Relaxed structures: C2/c Pd5B2(100) on F-43m GaP(110)

3 cells of Pd5B2(100) on 4 of GaP(110), with [001] along [001]; the film is strained by +3.2% and −0.8% in the plane and −1.1% along its normal. The learned potential PET-MAD placed the film on the substrate, for up to three pairs of terminations. DFT then relaxed up to 6 Å on each side of the interface, with the rest of the substrate held and the rest of the film rigid, and the same atoms of each slab alone.

The interface (24 B, 40 Ga, 40 P and 60 Pd atoms), relaxed in r2SCAN+rVV10:
164
Lattice="0 5.4344 0 -15.3709 0 0 0 0 44.8" pbc="T T F"
P -11.534 1.202 7.264
P -7.692 1.202 7.264
P -3.849 1.202 7.264
P -0.006 1.202 7.264
Ga -13.455 2.338 7.864
Ga -9.613 2.338 7.864
Ga -5.77 2.338 7.864
Ga -1.927 2.338 7.864
Ga -11.529 0.001 9.313
Ga -7.686 0.001 9.313
Ga -3.843 0.001 9.313
Ga -0.001 0.001 9.313
P -13.452 4.078 9.399
P -9.609 4.078 9.399
P -5.766 4.078 9.399
P -1.924 4.078 9.399
P -11.529 1.336 11.29
P -7.686 1.336 11.29
P -3.843 1.336 11.29
P -0.001 1.336 11.29
Ga -13.448 2.704 11.327
Ga -9.606 2.704 11.327
Ga -5.763 2.704 11.327
Ga -1.92 2.704 11.327
Ga -11.528 0 13.226
Ga -7.685 0 13.226
Ga -3.843 0 13.226
Ga 0 0 13.226
P -13.45 4.076 13.226
P -9.607 4.076 13.226
P -5.764 4.076 13.226
P -1.921 4.076 13.226
P -11.528 1.359 15.148
P -7.685 1.359 15.148
P -3.843 1.359 15.148
P 0 1.359 15.148
Ga -13.45 2.717 15.148
Ga -9.607 2.717 15.148
Ga -5.764 2.717 15.148
Ga -1.921 2.717 15.148
Ga -11.528 0 17.069
Ga -7.685 0 17.069
Ga -3.843 0 17.069
Ga 0 0 17.069
P -13.45 4.076 17.069
P -9.607 4.076 17.069
P -5.764 4.076 17.069
P -1.921 4.076 17.069
P -11.528 1.359 18.99
P -7.685 1.359 18.99
P -3.843 1.359 18.99
P 0 1.359 18.99
Ga -13.45 2.717 18.99
Ga -9.607 2.717 18.99
Ga -5.764 2.717 18.99
Ga -1.921 2.717 18.99
Ga -15.356 0.004 20.899
P -13.438 4.081 20.938
P -9.611 4.066 20.912
P -5.763 4.075 20.906
P -1.908 4.093 20.9
Ga -7.682 5.42 20.911
Ga -3.834 5.409 20.865
Ga -11.534 0.017 20.95
P -3.819 1.396 22.721
P -15.361 1.441 22.763
Ga -9.579 2.618 22.777
Ga -5.763 2.682 22.796
Ga -1.922 2.766 22.835
P -11.552 1.348 22.917
P -7.639 1.295 22.864
Ga -13.429 2.776 22.914
Ga -3.844 0.016 24.548
P -9.549 4.004 24.641
Ga -0.186 0.186 24.68
P -5.696 3.831 24.846
P -1.939 4.083 24.795
Ga -7.516 5.296 24.755
Ga -11.462 5.397 24.865
P -13.419 3.972 24.981
Pd -4.49 1.882 26.238
Pd -14.873 2.378 26.22
Pd -9.341 0.019 26.537
Pd -9.892 2.673 26.52
Pd -4.392 4.529 26.748
Pd -14.448 5.195 26.748
Pd -1.929 0.571 27.024
Pd -1.955 3.259 27.056
Pd -7.208 3.402 27.089
Pd -6.774 0.764 27.181
Pd -12.472 3.376 27.216
Pd -11.876 0.732 27.28
B -13.745 1.722 27.857
B -8.52 1.769 27.86
B -10.749 4.451 27.884
B -3.355 1.883 27.954
B -0.695 4.655 28.027
B -5.881 4.595 28.16
Pd -4.822 3.034 29.047
Pd -15.011 3.154 28.971
Pd -9.579 0.383 29.128
Pd -4.39 0.391 29.083
Pd -14.787 0.479 29.214
Pd -9.947 3.063 29.162
Pd -12.541 1.991 29.785
Pd -7.401 1.976 29.771
Pd -2.185 1.955 29.752
Pd -1.926 4.649 29.783
Pd -12.176 4.703 29.78
Pd -7.07 4.663 29.84
B -13.452 0.607 31.081
B -8.353 0.621 31.087
B -3.181 0.605 31.061
B -11.278 3.327 31.073
B -1.016 3.32 31.113
B -6.158 3.3 31.153
Pd -10.261 1.492 31.506
Pd -5.111 1.486 31.471
Pd -14.494 4.201 31.477
Pd -9.377 4.218 31.522
Pd -4.252 4.206 31.47
Pd -15.361 1.52 31.55
Pd -12.715 2.252 32.528
Pd -7.592 2.252 32.528
Pd -2.468 2.252 32.528
Pd -12.032 4.968 32.524
Pd -6.909 4.968 32.524
Pd -1.785 4.968 32.524
Pd -14.449 0.32 33.78
Pd -9.326 0.32 33.78
Pd -4.202 0.32 33.78
Pd -10.298 3.038 33.781
Pd -5.174 3.038 33.781
Pd -0.051 3.038 33.781
B -11.301 1.139 33.878
B -6.177 1.139 33.878
B -1.054 1.139 33.878
B -13.447 3.857 33.881
B -8.324 3.857 33.881
B -3.2 3.857 33.881
Pd -12.779 2.308 35.167
Pd -7.655 2.308 35.167
Pd -2.532 2.308 35.167
Pd -11.967 5.026 35.165
Pd -6.844 5.026 35.165
Pd -1.72 5.026 35.165
Pd -15.335 1.518 36.31
Pd -10.211 1.518 36.31
Pd -5.088 1.518 36.31
Pd -14.532 4.236 36.31
Pd -9.409 4.236 36.31
Pd -4.285 4.236 36.31
B -13.682 2.554 37.116
B -8.559 2.554 37.116
B -3.435 2.554 37.116
B -11.063 5.27 37.117
B -5.939 5.27 37.117
B -0.816 5.27 37.117
Pd -12.922 0.676 37.557
Pd -7.798 0.676 37.557
Pd -2.675 0.676 37.557
Pd -11.821 3.394 37.557
Pd -6.697 3.394 37.557
Pd -1.574 3.394 37.557

The strained slab of C2/c Pd5B2(100) alone (24 B and 60 Pd atoms), relaxed in r2SCAN+rVV10:
84
Lattice="0 5.4344 0 -15.3709 0 0 0 0 24" pbc="T T F"
Pd -15.015 1.859 6.489
Pd -9.892 1.859 6.489
Pd -4.768 1.859 6.489
Pd -14.801 4.576 6.489
Pd -9.678 4.576 6.489
Pd -4.554 4.576 6.489
Pd -12.327 0.541 7.063
Pd -7.204 0.541 7.063
Pd -2.08 0.541 7.064
Pd -12.366 3.258 7.063
Pd -7.243 3.259 7.063
Pd -2.118 3.258 7.063
B -13.675 1.899 7.952
B -8.552 1.899 7.952
B -3.428 1.899 7.952
B -11.019 4.616 7.952
B -5.895 4.616 7.951
B -0.771 4.616 7.952
Pd -14.71 0.382 8.994
Pd -9.586 0.382 8.995
Pd -4.462 0.382 8.994
Pd -15.108 3.099 8.994
Pd -9.985 3.099 8.994
Pd -4.862 3.099 8.994
Pd -12.161 4.704 9.749
Pd -7.037 4.705 9.749
Pd -1.913 4.705 9.749
Pd -12.533 1.986 9.75
Pd -7.411 1.987 9.751
Pd -2.287 1.988 9.75
B -13.442 0.603 11.038
B -8.318 0.603 11.038
B -3.194 0.603 11.038
B -11.254 3.321 11.038
B -6.13 3.321 11.038
B -1.006 3.321 11.038
Pd -15.349 1.483 11.409
Pd -10.226 1.483 11.409
Pd -5.102 1.483 11.409
Pd -14.47 4.2 11.409
Pd -9.346 4.2 11.408
Pd -4.223 4.2 11.408
Pd -12.689 2.237 12.465
Pd -7.566 2.237 12.465
Pd -2.442 2.237 12.465
Pd -12.006 4.954 12.462
Pd -6.883 4.954 12.462
Pd -1.759 4.954 12.462
Pd -14.423 0.306 13.718
Pd -9.3 0.306 13.718
Pd -4.176 0.306 13.718
Pd -10.272 3.023 13.719
Pd -5.148 3.023 13.719
Pd -0.025 3.023 13.719
B -11.275 1.125 13.816
B -6.151 1.125 13.816
B -1.028 1.125 13.816
B -13.421 3.842 13.819
B -8.298 3.842 13.819
B -3.174 3.842 13.819
Pd -12.753 2.293 15.105
Pd -7.629 2.293 15.105
Pd -2.506 2.293 15.105
Pd -11.941 5.012 15.103
Pd -6.818 5.012 15.103
Pd -1.694 5.012 15.103
Pd -15.309 1.503 16.247
Pd -10.185 1.503 16.247
Pd -5.061 1.503 16.247
Pd -14.506 4.222 16.247
Pd -9.383 4.222 16.247
Pd -4.259 4.222 16.247
B -13.657 2.54 17.053
B -8.533 2.54 17.053
B -3.409 2.54 17.053
B -11.037 5.256 17.055
B -5.913 5.256 17.055
B -0.79 5.256 17.055
Pd -12.896 0.662 17.495
Pd -7.772 0.662 17.495
Pd -2.649 0.662 17.495
Pd -11.795 3.379 17.494
Pd -6.671 3.379 17.494
Pd -1.548 3.379 17.494

The interface (24 B, 40 Ga, 40 P and 60 Pd atoms), relaxed in r2SCAN+rVV10:
164
Lattice="0 5.4344 0 -15.3709 0 0 0 0 44.8" pbc="T T F"
P -11.534 1.202 7.097
P -7.692 1.202 7.097
P -3.849 1.202 7.097
P -0.006 1.202 7.097
Ga -13.455 2.338 7.697
Ga -9.613 2.338 7.697
Ga -5.77 2.338 7.697
Ga -1.927 2.338 7.697
Ga -11.529 0.001 9.146
Ga -7.686 0.001 9.146
Ga -3.843 0.001 9.146
Ga -0.001 0.001 9.146
P -13.452 4.078 9.232
P -9.609 4.078 9.232
P -5.766 4.078 9.232
P -1.924 4.078 9.232
P -11.529 1.336 11.124
P -7.686 1.336 11.124
P -3.843 1.336 11.124
P -0.001 1.336 11.124
Ga -13.448 2.704 11.161
Ga -9.606 2.704 11.161
Ga -5.763 2.704 11.161
Ga -1.92 2.704 11.161
Ga -11.528 0 13.06
Ga -7.685 0 13.06
Ga -3.843 0 13.06
Ga 0 0 13.06
P -13.45 4.076 13.06
P -9.607 4.076 13.06
P -5.764 4.076 13.06
P -1.921 4.076 13.06
P -11.528 1.359 14.981
P -7.685 1.359 14.981
P -3.843 1.359 14.981
P 0 1.359 14.981
Ga -13.45 2.717 14.981
Ga -9.607 2.717 14.981
Ga -5.764 2.717 14.981
Ga -1.921 2.717 14.981
Ga -11.528 0 16.902
Ga -7.685 0 16.902
Ga -3.843 0 16.902
Ga 0 0 16.902
P -13.45 4.076 16.902
P -9.607 4.076 16.902
P -5.764 4.076 16.902
P -1.921 4.076 16.902
P -11.528 1.359 18.824
P -7.685 1.359 18.824
P -3.843 1.359 18.824
P 0 1.359 18.824
Ga -13.45 2.717 18.824
Ga -9.607 2.717 18.824
Ga -5.764 2.717 18.824
Ga -1.921 2.717 18.824
P -9.619 4.104 20.709
P -5.761 4.076 20.729
P -1.88 4.096 20.741
Ga -7.68 5.434 20.734
Ga -3.824 5.397 20.678
Ga -15.33 0.021 20.759
Ga -11.568 0.015 20.791
P -13.452 4.046 20.812
P -3.773 1.427 22.504
Ga -9.624 2.679 22.555
Ga -5.739 2.7 22.639
Ga -1.832 2.727 22.647
P -15.328 1.351 22.714
P -11.547 1.354 22.746
P -7.672 1.363 22.659
Ga -13.414 2.794 22.858
Ga -3.72 5.263 24.099
Ga -7.682 5.226 24.389
P -9.786 3.944 24.488
P -5.687 4.075 24.55
Ga -0.298 0.06 24.676
P -1.969 3.855 24.736
Ga -11.425 0.266 24.897
P -13.347 3.965 24.997
Pd -13.817 0.633 26.109
Pd -15.322 3.179 26.176
Pd -10.051 2.432 26.263
Pd -5.22 2.68 26.309
Pd -9.131 5.223 26.344
Pd -4.255 0.026 26.424
Pd -2.521 2.953 27.095
Pd -1.387 0.276 27.238
Pd -12.664 3.071 27.215
Pd -6.658 0.415 27.545
Pd -7.66 3.143 27.548
Pd -11.564 0.357 27.564
B -10.747 3.849 27.734
B -8.561 1.268 27.779
B -3.25 1.128 27.899
B -5.721 3.905 27.92
B -0.779 3.835 28.001
B -13.455 1.241 28.056
Pd -15.215 2.091 28.818
Pd -14.345 4.818 28.775
Pd -4.887 2.114 28.895
Pd -10.056 2.245 28.948
Pd -4.049 4.803 28.948
Pd -9.273 4.953 28.954
Pd -2.401 1.644 29.871
Pd -1.447 4.353 29.944
Pd -7.568 1.645 29.98
Pd -12.717 1.656 29.974
Pd -11.764 4.34 29.962
Pd -6.59 4.341 29.962
B -10.795 0.774 30.478
B -5.687 0.791 30.497
B -0.544 0.803 30.496
B -13.648 3.546 30.463
B -8.508 3.515 30.469
B -3.352 3.479 30.523
Pd -15.13 2.447 31.567
Pd -10.007 2.447 31.567
Pd -4.883 2.447 31.567
Pd -14.423 5.163 31.566
Pd -9.299 5.163 31.566
Pd -4.176 5.163 31.566
Pd -11.861 0.539 32.48
Pd -6.737 0.539 32.48
Pd -1.613 0.539 32.48
Pd -12.57 3.256 32.481
Pd -7.446 3.256 32.481
Pd -2.322 3.256 32.481
B -11.127 2.141 33.643
B -6.003 2.141 33.643
B -0.88 2.141 33.643
B -13.31 4.857 33.642
B -8.187 4.857 33.642
B -3.063 4.857 33.642
Pd -14.342 1.274 34.06
Pd -9.218 1.274 34.06
Pd -4.095 1.274 34.06
Pd -15.217 3.991 34.06
Pd -10.094 3.991 34.06
Pd -4.97 3.991 34.06
Pd -11.888 0.548 35.115
Pd -6.764 0.548 35.115
Pd -1.641 0.548 35.115
Pd -12.551 3.266 35.118
Pd -7.428 3.266 35.118
Pd -2.304 3.266 35.118
B -13.24 1.621 36.502
B -8.117 1.621 36.502
B -2.993 1.621 36.502
Pd -15.208 2.475 36.541
Pd -10.084 2.475 36.541
Pd -4.96 2.475 36.541
B -11.206 4.338 36.507
B -6.082 4.338 36.507
B -0.959 4.338 36.507
Pd -14.362 5.193 36.538
Pd -9.238 5.193 36.538
Pd -4.115 5.193 36.538
Pd -11.854 0.508 37.734
Pd -6.73 0.508 37.734
Pd -1.607 0.508 37.734
Pd -12.596 3.223 37.737
Pd -7.473 3.223 37.737
Pd -2.349 3.223 37.737

The strained slab of C2/c Pd5B2(100) alone (24 B and 60 Pd atoms), relaxed in r2SCAN+rVV10:
84
Lattice="0 5.4344 0 -15.3709 0 0 0 0 25.6" pbc="T T F"
Pd -9.997 2.192 7.044
Pd -9.251 4.908 7.044
Pd -14.285 0.739 7.189
Pd -4.198 0.731 7.206
Pd -15.051 3.448 7.205
Pd -4.963 3.457 7.189
Pd -1.442 0.188 8.213
Pd -2.434 2.905 8.212
Pd -11.596 0.234 8.345
Pd -6.711 0.26 8.263
B -8.653 1.067 8.308
Pd -7.652 2.95 8.345
Pd -12.537 2.978 8.264
B -10.595 3.785 8.311
B -13.393 1.127 8.884
B -3.192 1.087 8.863
B -5.854 3.843 8.885
B -0.684 3.805 8.863
Pd -15.222 1.99 9.663
Pd -5.002 1.995 9.66
Pd -10.028 2.165 9.706
Pd -14.244 4.714 9.66
Pd -4.023 4.706 9.662
Pd -9.218 4.883 9.705
Pd -12.692 1.601 10.822
Pd -7.592 1.592 10.841
Pd -2.474 1.6 10.815
Pd -11.652 4.309 10.841
Pd -6.553 4.319 10.823
Pd -1.4 4.317 10.815
B -10.755 0.772 11.27
B -5.689 0.801 11.324
B -0.546 0.796 11.334
B -13.554 3.518 11.322
B -8.489 3.488 11.268
B -3.326 3.513 11.333
Pd -15.098 2.438 12.376
Pd -9.974 2.438 12.376
Pd -4.851 2.438 12.376
Pd -14.39 5.154 12.375
Pd -9.267 5.154 12.375
Pd -4.143 5.154 12.375
Pd -11.829 0.529 13.288
Pd -6.705 0.529 13.288
Pd -1.581 0.529 13.288
Pd -12.537 3.247 13.289
Pd -7.414 3.247 13.289
Pd -2.29 3.247 13.289
B -11.095 2.132 14.451
B -5.971 2.132 14.451
B -0.847 2.132 14.451
B -13.278 4.848 14.451
B -8.155 4.848 14.451
B -3.031 4.848 14.451
Pd -14.31 1.264 14.869
Pd -9.186 1.264 14.869
Pd -4.063 1.264 14.869
Pd -15.185 3.982 14.868
Pd -10.062 3.982 14.868
Pd -4.938 3.982 14.868
Pd -11.856 0.539 15.924
Pd -6.732 0.539 15.924
Pd -1.609 0.539 15.924
Pd -12.519 3.257 15.927
Pd -7.396 3.257 15.927
Pd -2.272 3.257 15.927
B -13.208 1.612 17.31
B -8.084 1.612 17.31
B -2.961 1.612 17.31
B -11.174 4.329 17.316
B -6.05 4.329 17.316
B -0.926 4.329 17.316
Pd -14.33 5.184 17.346
Pd -9.206 5.184 17.346
Pd -4.082 5.184 17.346
Pd -15.175 2.466 17.35
Pd -10.052 2.466 17.35
Pd -4.928 2.466 17.35
Pd -11.822 0.499 18.542
Pd -6.698 0.499 18.542
Pd -1.575 0.499 18.542
Pd -12.564 3.214 18.545
Pd -7.44 3.214 18.545
Pd -2.317 3.214 18.545

The interface (24 B, 40 Ga, 40 P and 60 Pd atoms), relaxed in r2SCAN+rVV10:
164
Lattice="0 5.4344 0 -15.3709 0 0 0 0 44.8" pbc="T T F"
P -11.534 1.202 7.111
P -7.692 1.202 7.111
P -3.849 1.202 7.111
P -0.006 1.202 7.111
Ga -13.455 2.338 7.711
Ga -9.613 2.338 7.711
Ga -5.77 2.338 7.711
Ga -1.927 2.338 7.711
Ga -11.529 0.001 9.16
Ga -7.686 0.001 9.16
Ga -3.843 0.001 9.16
Ga -0.001 0.001 9.16
P -13.452 4.078 9.246
P -9.609 4.078 9.246
P -5.766 4.078 9.246
P -1.924 4.078 9.246
P -11.529 1.336 11.137
P -7.686 1.336 11.137
P -3.843 1.336 11.137
P -0.001 1.336 11.137
Ga -13.448 2.704 11.175
Ga -9.606 2.704 11.175
Ga -5.763 2.704 11.175
Ga -1.92 2.704 11.175
Ga -11.528 0 13.073
Ga -7.685 0 13.073
Ga -3.843 0 13.073
Ga 0 0 13.073
P -13.45 4.076 13.073
P -9.607 4.076 13.073
P -5.764 4.076 13.073
P -1.921 4.076 13.073
P -11.528 1.359 14.995
P -7.685 1.359 14.995
P -3.843 1.359 14.995
P 0 1.359 14.995
Ga -13.45 2.717 14.995
Ga -9.607 2.717 14.995
Ga -5.764 2.717 14.995
Ga -1.921 2.717 14.995
Ga -11.528 0 16.916
Ga -7.685 0 16.916
Ga -3.843 0 16.916
Ga 0 0 16.916
P -13.45 4.076 16.916
P -9.607 4.076 16.916
P -5.764 4.076 16.916
P -1.921 4.076 16.916
P -11.528 1.359 18.837
P -7.685 1.359 18.837
P -3.843 1.359 18.837
P 0 1.359 18.837
Ga -13.45 2.717 18.837
Ga -9.607 2.717 18.837
Ga -5.764 2.717 18.837
Ga -1.921 2.717 18.837
P -1.895 4.111 20.703
Ga -15.327 5.429 20.738
Ga -3.854 5.404 20.702
Ga -11.508 0.013 20.803
Ga -7.675 0.034 20.787
P -13.421 4.063 20.767
P -9.584 4.088 20.798
P -5.779 4.078 20.778
P -3.833 1.439 22.514
Ga -1.885 2.707 22.555
P -15.361 1.345 22.656
P -7.662 1.379 22.745
Ga -13.425 2.693 22.696
Ga -9.596 2.736 22.732
Ga -5.75 2.762 22.738
P -11.485 1.365 22.76
Ga -3.625 5.424 24.238
Ga -0.089 5.222 24.397
P -1.969 3.865 24.547
P -13.334 4.105 24.581
P -5.634 4.147 24.715
Ga -7.513 0.151 24.755
P -9.57 3.931 24.833
Ga -11.565 0.217 24.856
Pd -7.984 2.738 26.348
Pd -9.327 0.239 26.443
Pd -13.264 2.676 26.426
Pd -3.014 2.766 26.426
B -5.096 3.532 26.525
Pd -14.282 5.398 26.53
Pd -4.127 0.081 26.592
B -9.972 3.516 26.747
B -12.299 0.884 26.904
B -7.267 0.878 26.935
B -2.226 0.925 26.951
B -15.062 3.565 27.091
Pd -0.525 1.848 27.772
Pd -5.678 1.99 27.766
Pd -11.524 4.642 27.831
Pd -1.383 4.614 27.772
Pd -10.803 1.983 27.873
Pd -6.445 4.665 27.883
Pd -8.201 1.161 28.844
Pd -8.972 3.867 28.803
Pd -13.314 1.099 28.854
Pd -3.122 1.167 28.878
Pd -14.072 3.774 28.909
Pd -3.893 3.868 28.863
B -9.671 2.311 30.104
B -7.559 5.003 30.128
B -2.446 4.979 30.099
B -14.821 2.245 30.182
B -4.573 2.311 30.154
B -12.629 5.001 30.18
Pd -10.659 0.389 30.284
Pd -5.575 0.402 30.294
Pd -0.459 0.35 30.28
Pd -11.64 3.099 30.314
Pd -6.54 3.103 30.303
Pd -1.4 3.075 30.258
Pd -13.391 1.16 31.516
Pd -8.268 1.16 31.516
Pd -3.144 1.16 31.516
Pd -14.074 3.878 31.519
Pd -8.95 3.878 31.519
Pd -3.827 3.878 31.519
Pd -10.69 1.934 32.712
Pd -5.566 1.934 32.712
Pd -0.443 1.934 32.712
Pd -11.651 4.652 32.712
Pd -6.527 4.652 32.712
Pd -1.403 4.652 32.712
B -14.809 0.04 32.992
B -9.685 0.04 32.992
B -4.561 0.04 32.992
B -12.657 2.757 32.984
B -7.533 2.757 32.984
B -2.41 2.757 32.984
Pd -13.377 1.171 34.203
Pd -8.253 1.171 34.203
Pd -3.13 1.171 34.203
Pd -14.081 3.886 34.203
Pd -8.957 3.886 34.203
Pd -3.833 3.886 34.203
Pd -10.81 0.353 35.065
Pd -5.686 0.353 35.065
Pd -0.563 0.353 35.065
Pd -11.521 3.07 35.068
Pd -6.397 3.07 35.068
Pd -1.274 3.07 35.068
B -12.174 1.541 36.425
B -7.051 1.541 36.425
B -1.927 1.541 36.425
B -15.292 4.257 36.426
B -10.169 4.257 36.426
B -5.045 4.257 36.426
Pd -14.158 2.412 36.628
Pd -9.035 2.412 36.628
Pd -3.911 2.412 36.628
Pd -13.309 5.13 36.628
Pd -8.185 5.13 36.628
Pd -3.062 5.13 36.628
Pd -10.813 0.463 37.688
Pd -5.69 0.463 37.688
Pd -0.566 0.463 37.688
Pd -11.536 3.179 37.691
Pd -6.412 3.179 37.691
Pd -1.289 3.179 37.691

The strained slab of C2/c Pd5B2(100) alone (24 B and 60 Pd atoms), relaxed in r2SCAN+rVV10:
84
Lattice="0 5.4344 0 -15.3709 0 0 0 0 25.6" pbc="T T F"
Pd -14.251 0.054 7.21
Pd -9.127 0.053 7.21
Pd -4.003 0.054 7.21
Pd -13.151 2.771 7.211
Pd -8.027 2.771 7.211
Pd -2.904 2.772 7.211
B -12.398 0.876 7.635
B -7.274 0.877 7.635
B -2.15 0.876 7.635
B -15.004 3.594 7.636
B -9.88 3.594 7.636
B -4.756 3.594 7.636
Pd -10.75 1.909 8.444
Pd -5.626 1.909 8.445
Pd -0.503 1.91 8.444
Pd -11.528 4.626 8.444
Pd -6.404 4.627 8.444
Pd -1.281 4.627 8.445
Pd -13.29 1.141 9.582
Pd -8.166 1.141 9.582
Pd -3.042 1.142 9.582
Pd -14.113 3.859 9.584
Pd -8.989 3.858 9.584
Pd -3.866 3.859 9.585
B -14.785 2.318 10.892
B -9.662 2.318 10.893
B -4.538 2.318 10.892
B -12.618 5.035 10.891
B -7.495 5.034 10.891
B -2.371 5.035 10.89
Pd -10.648 0.411 10.963
Pd -5.525 0.411 10.964
Pd -0.401 0.411 10.964
Pd -11.632 3.128 10.964
Pd -6.508 3.128 10.964
Pd -1.385 3.129 10.965
Pd -13.36 1.218 12.228
Pd -8.237 1.218 12.228
Pd -3.113 1.218 12.228
Pd -14.043 3.936 12.231
Pd -8.919 3.936 12.231
Pd -3.796 3.936 12.231
Pd -10.659 1.992 13.424
Pd -5.535 1.992 13.424
Pd -0.412 1.992 13.424
Pd -11.62 4.71 13.424
Pd -6.496 4.71 13.424
Pd -1.372 4.71 13.424
B -14.778 0.098 13.704
B -9.654 0.098 13.704
B -4.53 0.098 13.704
B -12.626 2.815 13.696
B -7.502 2.815 13.696
B -2.379 2.815 13.696
Pd -13.346 1.229 14.915
Pd -8.222 1.229 14.915
Pd -3.099 1.229 14.915
Pd -14.05 3.945 14.916
Pd -8.926 3.945 14.916
Pd -3.802 3.945 14.916
Pd -10.779 0.411 15.777
Pd -5.655 0.411 15.777
Pd -0.532 0.411 15.777
Pd -11.49 3.128 15.78
Pd -6.366 3.128 15.78
Pd -1.243 3.128 15.78
B -12.143 1.599 17.137
B -7.02 1.599 17.137
B -1.896 1.599 17.137
B -15.261 4.315 17.138
B -10.138 4.315 17.138
B -5.014 4.315 17.138
Pd -14.127 2.47 17.34
Pd -9.004 2.47 17.34
Pd -3.88 2.47 17.34
Pd -13.278 5.188 17.34
Pd -8.154 5.188 17.34
Pd -3.031 5.188 17.34
Pd -10.782 0.521 18.4
Pd -5.659 0.521 18.4
Pd -0.535 0.521 18.4
Pd -11.505 3.237 18.403
Pd -6.381 3.237 18.403
Pd -1.258 3.237 18.403
